Relaxed structures: Fm-3m Cu(100) on P43212 Y2Ge2O7(001)

8 cells of Cu(100) on 1 of Y2Ge2O7(001), with [010] along [100]; the film is strained by −4.8% and −4.8% in the plane and +5.6% along its normal. The learned potential PET-MAD placed the film on the substrate, for up to three pairs of terminations. DFT then relaxed up to 6 Å on each side of the interface, with the rest of the substrate held and the rest of the film rigid, and the same atoms of each slab alone.

The interface (Cu56Ge12O42Y12), relaxed in r2SCAN+rVV10:
122
Lattice="6.7994 0 0 0 6.7994 0 0 0 48" pbc="T T F"
O 4.925 4.329 7.45
O 3.517 1.601 7.889
Y 4.157 6.213 8.154
Ge 3.965 3.221 8.422
O 2.838 4.617 8.94
O 4.879 2.674 9.899
O 4.721 6.166 10.231
O 0.413 4.547 10.916
O 0.568 0.327 11.006
Y 2.503 5.666 11.12
Ge 6.141 5.892 11.226
Ge 4.099 2.351 11.451
Y 0.832 2.493 11.495
O 2.88 3.585 11.606
O 2.958 1.055 11.895
O 5.568 2.26 12.381
O 5.393 5.604 12.812
O 2.385 5.554 13.404
O 1.097 2.971 13.73
Y 2.398 0.845 14.268
Ge 2.36 4.078 14.329
O 0.214 0.526 14.412
O 3.614 2.873 14.382
Y 5.798 2.554 14.526
Ge 5.76 6.121 14.465
O 4.497 0.428 15.064
O 5.827 4.652 15.393
O 2.056 4.743 15.944
O 2.148 0.973 16.495
O 6.371 2.303 16.825
Ge 0.678 1.04 17.424
Y 4.245 1.001 17.363
O 3.926 3.186 17.507
O 6.273 6.585 17.476
Ge 2.722 4.439 17.56
Y 5.954 4.401 17.621
O 3.828 5.702 18.159
O 1.252 4.372 18.488
O 1.344 1.344 19.039
O 4.372 1.252 19.59
O 5.702 3.828 19.919
Ge 4.439 2.722 20.518
Y 4.401 5.954 20.457
O 3.186 3.926 20.571
O 6.585 6.273 20.602
Ge 1.04 0.678 20.655
Y 1.001 4.245 20.716
O 2.306 6.355 21.235
O 1.016 2.149 21.584
O 4.801 2.213 22.177
O 4.618 5.665 22.614
O 0.435 4.449 23.064
O 0.515 0.183 23.378
Ge 6.103 5.739 23.506
Y 2.554 5.891 23.481
Ge 4.056 2.5 23.77
Y 0.89 2.279 23.858
O 2.812 3.725 23.954
O 2.993 1.14 24.068
O 5.463 2.785 24.771
O 5.403 5.991 25.112
O 0.566 1.283 25.997
Ge 6.37 6.669 26.463
Y 6.086 2.957 26.892
O 0.104 5.114 27.118
O 5.35 0.804 27.575
Cu 6.627 5.176 29.214
Cu 4.542 6.645 29.215
Cu 3.159 1.867 29.312
Cu 3.124 4.681 29.317
Cu 6.542 1.335 29.354
Cu 1.214 3.206 29.387
Cu 1.742 6.703 29.354
Cu 5.055 3.312 29.485
Cu 1.471 1.543 31.217
Cu 4.869 1.524 31.231
Cu 1.468 4.952 31.196
Cu 4.889 5.003 31.198
Cu 3.188 6.644 31.242
Cu 6.587 6.63 31.227
Cu 3.184 3.259 31.296
Cu 6.568 3.25 31.308
Cu 3.171 1.541 33.124
Cu 6.579 1.542 33.128
Cu 1.479 3.251 33.134
Cu 4.873 3.257 33.135
Cu 3.177 4.959 33.121
Cu 6.578 4.953 33.133
Cu 1.479 6.646 33.129
Cu 4.881 6.649 33.142
Cu 1.478 1.55 35.024
Cu 4.877 1.55 35.024
Cu 3.177 3.25 35.024
Cu 6.577 3.25 35.024
Cu 1.478 4.95 35.024
Cu 4.877 4.95 35.024
Cu 3.177 6.65 35.024
Cu 6.577 6.65 35.024
Cu 3.177 1.55 36.886
Cu 6.577 1.55 36.886
Cu 1.478 3.25 36.886
Cu 4.877 3.25 36.886
Cu 3.177 4.95 36.886
Cu 6.577 4.95 36.886
Cu 1.478 6.65 36.886
Cu 4.877 6.65 36.886
Cu 1.475 1.548 38.756
Cu 4.875 1.548 38.756
Cu 3.175 3.248 38.756
Cu 6.575 3.248 38.756
Cu 1.475 4.948 38.756
Cu 4.875 4.948 38.756
Cu 3.175 6.648 38.756
Cu 6.575 6.648 38.756
Cu 3.175 1.548 40.588
Cu 6.575 1.548 40.588
Cu 1.476 3.247 40.588
Cu 4.875 3.247 40.588
Cu 3.175 4.947 40.588
Cu 6.575 4.947 40.588
Cu 1.476 6.647 40.588
Cu 4.875 6.647 40.588

The strained slab of Fm-3m Cu(100) alone (Cu56), relaxed in r2SCAN+rVV10:
56
Lattice="6.7994 0 0 0 6.7994 0 0 0 25.6" pbc="T T F"
Cu 6.565 1.239 7.143
Cu 3.163 1.852 7.143
Cu 1.158 3.247 7.144
Cu 5.17 3.244 7.144
Cu 3.165 4.639 7.143
Cu 6.562 5.252 7.143
Cu 1.771 6.644 7.144
Cu 4.558 6.647 7.144
Cu 1.464 1.546 9.008
Cu 4.864 1.546 9.008
Cu 1.464 4.946 9.007
Cu 4.863 4.945 9.007
Cu 3.164 3.246 9.098
Cu 6.564 3.246 9.1
Cu 3.164 6.646 9.099
Cu 6.563 6.646 9.099
Cu 3.164 1.544 10.944
Cu 6.564 1.548 10.944
Cu 1.466 3.246 10.944
Cu 4.862 3.246 10.944
Cu 3.164 4.948 10.943
Cu 6.564 4.944 10.944
Cu 1.462 6.646 10.943
Cu 4.866 6.646 10.944
Cu 1.464 1.546 12.838
Cu 4.864 1.546 12.838
Cu 3.164 3.246 12.838
Cu 6.564 3.246 12.838
Cu 1.464 4.946 12.838
Cu 4.864 4.946 12.838
Cu 3.164 6.646 12.838
Cu 6.564 6.646 12.838
Cu 3.164 1.547 14.699
Cu 6.564 1.547 14.699
Cu 1.464 3.247 14.699
Cu 4.864 3.247 14.699
Cu 3.164 4.947 14.699
Cu 6.564 4.947 14.699
Cu 1.464 6.646 14.699
Cu 4.864 6.646 14.699
Cu 1.462 1.545 16.569
Cu 4.862 1.545 16.569
Cu 3.162 3.245 16.569
Cu 6.561 3.245 16.569
Cu 1.462 4.944 16.569
Cu 4.862 4.944 16.569
Cu 3.162 6.644 16.569
Cu 6.561 6.644 16.569
Cu 3.162 1.544 18.401
Cu 6.562 1.544 18.401
Cu 1.462 3.244 18.401
Cu 4.862 3.244 18.401
Cu 3.162 4.944 18.401
Cu 6.562 4.944 18.401
Cu 1.462 6.644 18.401
Cu 4.862 6.644 18.401
